Relaxed structures: I41/amd ScVO4(101) on P-4m2 Ga2AsP(001) [zincblende (100)]

3 cells of ScVO4(101) on 6 of Ga2AsP(001), with [1-1-1] along [110]; the film is strained by +2.7% and −3.6% in the plane and +0.4% along its normal. The learned potential PET-MAD placed the film on the substrate, for up to three pairs of terminations. DFT then relaxed up to 6 Å on each side of the interface, with the rest of the substrate held and the rest of the film rigid, and the same atoms of each slab alone.

The strained slab of I41/amd ScVO4(101) alone (96 O, 24 Sc and 24 V atoms), relaxed in r2SCAN+rVV10:
144
Lattice="3.9122 3.9122 0 -11.7367 11.7367 0 0 0 30.24" pbc="T T F"
O -1.224 6.014 6.746
O -6.442 8.623 6.746
O -7.745 15.143 6.747
O -0.425 2.16 6.777
O -1.728 8.68 6.777
O -6.946 11.288 6.777
Sc -1.134 4.028 7.035
Sc -6.351 6.636 7.033
Sc -7.655 13.156 7.034
O 0.998 4.431 7.308
O -4.218 7.039 7.308
O -9.434 9.647 7.308
O -3.063 3.815 7.517
O -4.368 10.335 7.511
O -9.584 12.944 7.516
V 0.446 0.933 7.556
V -0.858 7.453 7.556
V -6.074 10.061 7.555
V 0.867 4.376 8.946
V -4.35 6.984 8.945
V -9.565 9.592 8.945
O -0.86 4.105 9.047
O -6.077 6.714 9.045
O -7.38 13.234 9.046
O 0.224 0.892 9.272
O -1.08 7.413 9.272
O -6.294 10.022 9.271
O 1.873 3.217 9.712
O -3.344 5.826 9.712
O 1.393 5.787 9.708
O -3.824 8.395 9.706
O -9.039 11.003 9.707
O -4.646 12.346 9.711
Sc -2.728 3.898 10.04
Sc -4.031 10.418 10.042
Sc -9.247 13.026 10.041
Sc 2.959 4.611 11.092
Sc -2.257 7.219 11.092
Sc -7.473 9.828 11.091
O -1.017 2.727 11.532
O -1.611 5.267 11.463
O -6.827 7.875 11.463
O -2.323 9.248 11.531
O -7.539 11.856 11.531
O -8.131 14.395 11.463
O -0.017 7.558 11.704
O -5.233 10.166 11.704
O -10.449 12.773 11.704
O 1.098 4.435 12.22
O -4.118 7.044 12.22
O -9.335 9.652 12.22
V -0.582 4.159 12.29
V -5.798 6.767 12.29
V -7.102 13.287 12.29
V -0.235 7.547 13.399
V -5.451 10.155 13.399
V -10.668 12.764 13.399
O -0.611 0.75 13.467
O -1.916 7.271 13.467
O -7.132 9.879 13.467
O -0.843 4.104 13.969
O -6.059 6.713 13.969
O -7.363 13.233 13.969
O 1.571 2.418 14.216
O -3.646 5.026 14.216
O -4.95 11.547 14.216
O 0.739 6.427 14.263
O -4.477 9.035 14.263
O -9.693 11.643 14.263
Sc 1.474 4.479 14.569
Sc -3.742 7.087 14.569
Sc -8.958 9.695 14.569
Sc -2.102 3.9 15.681
Sc -3.406 10.421 15.681
Sc -8.623 13.029 15.681
O -1.369 1.952 15.983
O 3.02 3.353 16.033
O -2.197 5.961 16.033
O -2.673 8.473 15.983
O -7.413 8.569 16.033
O -7.889 11.081 15.983
O 0.215 4.274 16.279
O -5.002 6.882 16.279
O -6.306 13.402 16.279
V -0.394 0.833 16.848
V -1.698 7.353 16.848
O -0.018 7.629 16.778
V -6.914 9.961 16.848
O -5.235 10.238 16.778
O -10.451 12.846 16.778
O -1.728 3.944 18.025
V -0.047 4.221 17.958
V -5.263 6.829 17.958
O -3.032 10.464 18.025
O -8.248 13.072 18.025
V -6.568 13.349 17.958
O -0.655 0.778 18.527
O -1.959 7.298 18.527
O -7.175 9.907 18.527
O 0.389 5.647 18.721
O -4.827 8.255 18.721
O -10.043 10.863 18.721
O 0.956 3.097 18.793
O -4.26 5.705 18.793
O -5.564 12.226 18.793
Sc -3.592 3.763 19.147
Sc -4.896 10.283 19.147
Sc -10.112 12.891 19.147
Sc 2.094 4.464 20.221
Sc -3.123 7.072 20.221
Sc -8.339 9.681 20.221
O -2.023 2.578 20.544
O -2.513 5.142 20.533
O -7.729 7.75 20.533
O -3.327 9.098 20.544
O -8.543 11.706 20.544
O -9.033 14.271 20.533
O 0.432 0.948 20.979
O -0.872 7.468 20.979
O -6.088 10.076 20.979
O 0.224 4.261 21.207
O -4.992 6.87 21.207
O -6.296 13.39 21.207
V -1.503 3.989 21.303
V -2.807 10.509 21.303
V -8.024 13.117 21.303
V 0.224 0.912 22.7
V -1.08 7.433 22.7
V -6.297 10.041 22.7
O 2.436 4.542 22.754
O -2.781 7.15 22.754
O -7.997 9.758 22.754
O -1.632 3.937 22.941
O -2.936 10.457 22.941
O -8.152 13.065 22.941
Sc 0.5 4.34 23.21
Sc -4.716 6.948 23.21
Sc -6.02 13.468 23.21
O 0.575 2.351 23.516
O -4.641 4.959 23.516
O -0.214 6.21 23.486
O -5.431 8.818 23.486
O -10.647 11.426 23.486
O -5.945 11.479 23.516

The interface (24 As, 48 Ga, 96 O, 24 P, 24 Sc and 24 V atoms), relaxed in r2SCAN+rVV10:
240
Lattice="3.9122 3.9122 0 -11.7367 11.7367 0 0 0 53.76" pbc="T T F"
Ga -0.003 5.868 7.41
Ga -3.915 9.78 7.41
Ga -7.827 13.693 7.41
P -1.734 1.958 7.524
P 1.727 1.96 7.526
P -5.646 5.87 7.524
P -2.185 5.872 7.526
P -9.558 9.783 7.524
P -6.097 9.784 7.526
Ga -1.958 3.914 8.952
Ga 1.952 3.914 8.955
Ga -5.87 7.826 8.952
Ga -1.961 7.826 8.955
Ga -9.782 11.738 8.952
Ga -5.873 11.738 8.955
As -0.003 0.003 10.415
As -3.915 3.915 10.415
As -0.002 3.91 10.417
As -7.828 7.827 10.415
As -3.914 7.822 10.417
As -7.827 11.735 10.417
Ga 0 1.956 11.84
Ga -3.912 5.868 11.84
Ga 0 5.868 11.84
Ga -7.825 9.781 11.84
Ga -3.912 9.781 11.84
Ga -7.824 13.693 11.84
P -1.956 1.956 13.181
P 1.956 1.956 13.181
P -5.868 5.868 13.181
P -1.956 5.868 13.181
P -9.781 9.781 13.181
P -5.868 9.781 13.181
Ga -1.956 3.912 14.523
Ga 1.956 3.912 14.523
Ga -5.868 7.824 14.523
Ga -1.956 7.824 14.523
Ga -9.781 11.737 14.523
Ga -5.868 11.737 14.523
As 0 0 15.962
As -3.912 3.912 15.962
As 0 3.912 15.962
As -7.824 7.824 15.962
As -3.912 7.825 15.962
As -7.824 11.737 15.962
Ga 0 1.956 17.401
Ga -3.912 5.868 17.401
Ga 0 5.868 17.401
Ga -7.825 9.781 17.401
Ga -3.912 9.781 17.401
Ga -7.824 13.693 17.401
P -1.956 1.956 18.743
P 1.956 1.956 18.743
P -5.868 5.868 18.743
P -1.956 5.868 18.743
P -9.781 9.781 18.743
P -5.868 9.781 18.743
Ga -1.956 3.912 20.084
Ga 1.956 3.912 20.084
Ga -5.868 7.824 20.084
Ga -1.956 7.824 20.084
Ga -9.781 11.737 20.084
Ga -5.868 11.737 20.084
As 0 0 21.523
As -3.912 3.912 21.523
As 0 3.912 21.523
As -7.824 7.824 21.523
As -3.912 7.825 21.523
As -7.824 11.737 21.523
Ga -0.063 1.962 22.937
Ga -7.79 9.769 22.939
Ga -7.824 13.691 22.94
Ga -3.897 5.877 22.982
Ga -0.022 5.871 22.974
Ga -3.871 9.777 22.999
P 1.911 1.992 24.201
P -5.834 13.656 24.239
P -1.957 5.907 24.341
P 1.923 5.878 24.312
P -5.863 9.746 24.324
P -5.817 5.868 24.377
Ga -9.869 11.757 25.452
Ga 1.932 3.886 25.627
Ga -5.863 11.718 25.617
Ga -1.974 3.937 25.662
Ga -5.809 7.824 25.745
Ga -1.893 7.831 25.769
As -7.943 12.032 26.944
As -7.769 15.251 26.982
As -0.033 4.123 27.166
As -3.947 11.486 27.172
As 0.089 7.622 27.268
As -3.839 8.058 27.258
Ga -0.129 1.821 27.604
Ga -7.989 9.84 27.774
Ga -3.699 5.89 28.298
O -0.969 1.598 29.456
O -2.16 5.479 29.534
Sc -3.229 9.854 29.492
O -7.699 10.44 29.613
Sc -1.826 3.455 29.696
Sc -8.296 12.496 29.692
O -4.871 6.264 29.851
O -2.382 8.049 29.942
O -8.618 14.483 29.905
O -6.981 7.909 29.984
O -6.217 12.84 30.044
O 0.298 3.97 30.139
O -10.243 12.152 30.276
V -0.205 0.306 30.419
V -1.484 6.788 30.513
O 0.219 7.052 30.531
O -4.99 9.746 30.471
V -6.669 9.403 30.589
V -5.021 6.301 31.588
V -6.33 12.816 31.712
O -1.532 3.412 31.807
V 0.176 3.724 31.759
O -2.756 9.949 31.821
O -8.019 12.455 31.817
O -0.42 0.433 32.107
O -1.747 6.65 32.185
O -6.94 9.482 32.257
O 1.285 2.584 32.448
O -4.528 7.721 32.371
O -4.071 5.179 32.469
O -9.819 10.346 32.478
O -5.27 11.72 32.519
O 0.665 5.101 32.613
Sc 0.539 7.152 32.83
Sc -4.605 9.764 32.846
Sc -9.874 12.383 32.856
Sc 2.262 3.975 33.898
Sc -2.981 6.561 33.925
Sc -8.184 9.183 33.958
O -1.69 2.084 34.332
O -2.292 4.618 34.253
O -3.06 8.623 34.287
O -8.267 11.224 34.323
O -3.547 11.167 34.274
O -8.778 13.765 34.256
O -0.688 6.94 34.522
O -5.854 9.543 34.536
O -11.11 12.142 34.515
O 0.416 3.787 35.024
O -4.8 6.395 35.024
O -6.104 12.916 35.024
V -1.263 3.511 35.094
V -2.567 10.031 35.094
V -7.784 12.639 35.094
V -0.917 6.899 36.204
V -6.133 9.507 36.204
V -11.349 12.115 36.204
O 2.619 4.014 36.271
O -2.597 6.622 36.271
O -7.813 9.23 36.271
O -1.524 3.456 36.773
O -2.828 9.977 36.773
O -8.045 12.585 36.773
O 0.889 1.77 37.02
O -4.327 4.378 37.02
O -5.631 10.899 37.02
O 0.058 5.779 37.067
O -5.158 8.387 37.067
O -10.375 10.995 37.067
Sc 0.793 3.83 37.374
Sc -4.424 6.439 37.374
Sc -5.728 12.959 37.374
Sc -2.784 3.252 38.485
Sc -4.088 9.772 38.485
Sc -9.304 12.38 38.485
O 2.338 2.704 38.837
O 1.862 5.216 38.787
O -2.878 5.313 38.837
O -3.354 7.825 38.787
O -8.57 10.433 38.787
O -4.182 11.833 38.837
O -0.467 3.625 39.083
O -5.683 6.233 39.083
O -6.987 12.754 39.083
O -0.7 6.981 39.582
O -5.916 9.589 39.582
O -11.132 12.197 39.582
V 2.837 4.096 39.653
V -2.38 6.705 39.653
V -7.596 9.313 39.653
O -2.409 3.296 40.829
V -0.729 3.573 40.762
V -5.945 6.181 40.762
O -3.713 9.816 40.829
O -8.93 12.424 40.829
V -7.249 12.701 40.762
O 2.576 4.042 41.331
O -2.64 6.65 41.331
O -7.857 9.258 41.331
O -0.292 4.999 41.526
O -5.508 7.607 41.526
O -6.812 14.127 41.526
O 0.274 2.449 41.597
O -4.942 5.057 41.597
O -6.246 11.577 41.597
Sc -0.361 7.027 41.951
Sc -5.577 9.635 41.951
Sc -10.794 12.243 41.951
Sc 1.412 3.816 43.025
Sc -3.804 6.424 43.025
Sc -9.02 9.032 43.025
O -3.194 4.494 43.338
O 1.208 5.842 43.349
O -4.009 8.45 43.349
O -4.498 11.014 43.338
O -9.225 11.058 43.349
O -9.715 13.623 43.338
O -0.249 0.299 43.783
O -1.554 6.82 43.783
O -6.77 9.428 43.783
O -0.457 3.613 44.012
O -5.674 6.221 44.012
O -6.978 12.742 44.012
V -2.185 3.34 44.107
V -3.489 9.861 44.107
V -8.705 12.469 44.107
V 3.454 4.176 45.505
V -1.762 6.785 45.505
V -6.978 9.393 45.505
O 1.754 3.893 45.558
O -3.462 6.502 45.558
O -8.679 9.11 45.558
O -2.313 3.289 45.746
O -3.617 9.809 45.746
O -8.834 12.417 45.746
Sc -0.181 3.692 46.015
Sc -5.398 6.3 46.015
Sc -6.702 12.82 46.015
O -0.106 1.703 46.32
O -0.896 5.561 46.29
O -6.112 8.17 46.29
O -1.41 8.223 46.32
O -6.627 10.831 46.32
O -7.416 14.69 46.29
